Relaxed structures from a DFT study of AlCl3 adsorbed on bare amorphous HfO2

They can include metastable forms and reference structures, such as a clean host or a free molecule. Learned potentials proposed many of the starting structures, and made any amorphous part.

A slab (AlCl3H6Hf28O59), relaxed in r2SCAN+rVV10 with the first 49 atoms held:
97
Lattice="11.0452 0 0 -0.3012 10.8186 0 0 0 32" pbc="T T F"
H 3.936 6.808 5
O 4.146 7.473 5.655
H 0.503 1.544 6.021
H 2.618 3.776 6.006
O 1.034 0.885 6.479
O 1.971 3.436 6.627
H 6.892 8.544 6.691
O 1.544 9.102 6.869
O 9.528 8.735 7.066
Hf 3.057 7.979 7.209
H 4.377 10.627 7.22
O 2.018 6.307 7.3
O 4.565 9.685 7.311
O 6.901 8.257 7.61
Hf -0.088 9.996 7.559
O 10.165 4.413 7.75
Hf 2.333 1.742 7.914
O 4.261 1.958 7.916
Hf 1.026 4.792 7.981
H 6.879 6.044 7.958
O 9.872 0.572 8.287
O 6.962 5.309 8.578
O 7.571 2.533 8.751
Hf 8.725 8.243 8.782
O 1.72 0.124 8.932
Hf 5.617 9.168 9.042
O 1.548 3.061 9.13
Hf 8.717 4.309 9.109
O 3.958 7.954 9.117
Hf 5.618 2.347 9.356
O 9.403 6.454 9.389
O 10.53 9.066 9.431
O 5.564 0.263 9.567
Hf 8.797 1.012 9.78
O 7.66 9.826 9.836
O 0.983 5.385 9.872
O 5.046 4.194 9.951
O 6.887 7.56 9.973
O 9.74 2.813 10.215
Hf 6.206 5.764 10.69
O 1.466 8.172 10.661
Hf 0.733 10.249 10.7
Hf -0.152 6.857 10.828
Hf 0.517 3.438 10.92
O 7.726 4.499 10.956
O 4.279 2.079 11.061
O 6.846 1.814 11.203
Hf 3.387 7.977 11.179
O 5.192 9.052 11.168
O 9.955 0.192 11.261
O 4.16 6.13 11.321
O 1.006 1.492 11.367
O 2.816 10.197 11.525
Hf 5.189 0.309 11.638
O 10.331 5.074 11.629
Hf 3.987 3.965 11.737
Hf 7.417 8.698 11.769
O 9.418 8.07 11.896
O 2.013 4.138 12.158
O 6.762 6.883 12.429
O 5.744 4.401 12.648
O 6.695 10.435 12.582
Hf 7.429 3.105 12.656
O 0.436 9.886 12.733
Hf 10.72 1.043 12.999
O 0.507 6.865 13.025
O -0.073 3.12 13.173
O 3.091 8.097 13.225
O 8.73 1.668 13.398
O 4.465 0.25 13.527
O 3.774 2.883 13.519
Hf 10.38 5.147 13.616
Hf 2.309 10.129 13.65
O 8.386 4.686 13.686
Hf 1.909 3.254 14.013
Hf 10.228 8.575 13.963
O 7.915 8.663 13.995
O 1.54 1.228 14.081
O 6.274 2.409 14.211
Hf 7.54 6.493 14.227
O 3.461 5.265 14.31
Hf 7.614 10.787 14.297
Hf 2.131 6.729 14.387
O 9.643 10.496 14.364
O 9.54 6.739 14.649
Hf 5.081 4.083 14.771
O 0.955 4.928 14.823
O 1.196 8.71 14.844
O 6.249 5.622 15.345
Hf 4.842 0.977 15.35
O 2.934 10.419 15.646
O 6.555 0.097 15.703
O 4.386 2.766 16.089
Al 1.688 9.361 16.538
Cl 2.748 7.268 16.754
Cl 10.401 8.953 16.782
Cl 1.959 10.156 18.492

A slab (H6Hf28O59), relaxed in r2SCAN+rVV10 with the first 49 atoms held:
93
Lattice="11.0452 0 0 -0.3012 10.8186 0 0 0 28" pbc="T T F"
H 3.936 6.808 5
O 4.146 7.473 5.655
H 0.503 1.544 6.021
H 2.618 3.776 6.006
O 1.034 0.885 6.479
O 1.971 3.436 6.627
H 6.892 8.544 6.691
O 1.544 9.102 6.869
O 9.528 8.735 7.066
Hf 3.057 7.979 7.209
H 4.377 10.627 7.22
O 2.018 6.307 7.3
O 4.565 9.685 7.311
O 6.901 8.257 7.61
Hf -0.088 9.996 7.559
O 10.165 4.413 7.75
Hf 2.333 1.742 7.914
O 4.261 1.958 7.916
Hf 1.026 4.792 7.981
H 6.879 6.044 7.958
O 9.872 0.572 8.287
O 6.962 5.309 8.578
O 7.571 2.533 8.751
Hf 8.725 8.243 8.782
O 1.72 0.124 8.932
Hf 5.617 9.168 9.042
O 1.548 3.061 9.13
Hf 8.717 4.309 9.109
O 3.958 7.954 9.117
Hf 5.618 2.347 9.356
O 9.403 6.454 9.389
O 10.53 9.066 9.431
O 5.564 0.263 9.567
Hf 8.797 1.012 9.78
O 7.66 9.826 9.836
O 0.983 5.385 9.872
O 5.046 4.194 9.951
O 6.887 7.56 9.973
O 9.74 2.813 10.215
Hf 6.206 5.764 10.69
O 1.466 8.172 10.661
Hf 0.733 10.249 10.7
Hf -0.152 6.857 10.828
Hf 0.517 3.438 10.92
O 7.726 4.499 10.956
O 4.279 2.079 11.061
O 6.846 1.814 11.203
Hf 3.387 7.977 11.179
O 5.192 9.052 11.168
O 9.957 0.18 11.289
O 4.141 6.128 11.336
O 0.999 1.497 11.381
O 2.831 10.188 11.492
Hf 5.106 0.281 11.631
O 10.293 5.05 11.594
Hf 3.981 3.959 11.727
Hf 7.379 8.724 11.752
O 9.425 8.084 11.854
O 2.004 4.174 12.182
O 6.751 6.898 12.415
O 5.725 4.438 12.636
O 6.657 10.438 12.586
Hf 7.404 3.091 12.655
O 0.485 9.911 12.782
O 0.496 6.808 12.895
Hf 10.748 1.032 13.031
O -0.079 3.122 13.177
O 3.053 8.139 13.264
O 8.749 1.655 13.408
O 4.433 0.325 13.509
O 3.765 2.969 13.556
Hf 10.316 5.109 13.577
O 8.346 4.689 13.701
Hf 10.236 8.568 13.81
O 7.923 8.665 13.944
Hf 2.339 10.185 13.907
Hf 1.895 3.321 14.05
O 1.538 1.279 14.125
O 6.269 2.475 14.2
Hf 7.535 6.521 14.204
Hf 1.964 6.803 14.289
Hf 7.639 10.776 14.277
O 9.676 10.442 14.451
O 3.353 5.309 14.56
O 9.548 6.765 14.612
Hf 5.043 4.178 14.799
O 0.852 4.963 14.827
O 0.989 8.442 14.934
Hf 4.92 1.069 15.336
O 6.237 5.717 15.355
O 6.634 0.133 15.696
O 3.105 10.614 15.668
O 4.482 2.852 16.143
